Relaxed surfaces of Zr2NiAl3 (R-3m)

Miller indices refer to the conventional cell with roughly a = 5.2 Å, c = 12.3 Å. A slab's termination, or an adsorbate's site, needn't be the most stable one. Unless it was free, the lattice is the bulk crystal's, which may come from another functional.

A (10-14) slab (15 Al, 5 Ni and 10 Zr atoms), relaxed in PBEsol with the first 8 atoms held:
30
Lattice="5.2524 0 0 0 7.3111 0 0 0 27.7004" pbc="T T F"
Al 2.626 3.184 12.58
Ni 0 6.839 12.58
Zr 2.626 5.863 13.845
Al 1.313 1.297 13.85
Al 3.939 1.297 13.85
Zr 0 4.042 13.856
Ni 2.626 3.066 15.12
Al 0 6.721 15.12
Al 2.626 3.608 7.631
Al 1.33 1.631 8.807
Al 3.922 1.631 8.807
Zr 0 4.192 8.752
Zr 2.626 6.102 8.816
Al 0 6.954 9.98
Ni 2.626 3.303 10.137
Zr 2.626 0.481 11.268
Zr 0 2.318 11.309
Al 1.309 5.077 11.283
Al 3.944 5.077 11.283
Zr 2.626 0.221 16.397
Zr 0 2.118 16.394
Al 1.307 4.823 16.379
Al 3.945 4.823 16.379
Al 2.626 2.876 17.529
Ni 0 6.48 17.866
Zr 2.626 5.637 18.845
Al 1.29 1.033 18.939
Al 3.962 1.033 18.939
Zr 0 3.833 18.945
Ni 2.626 3.187 19.808
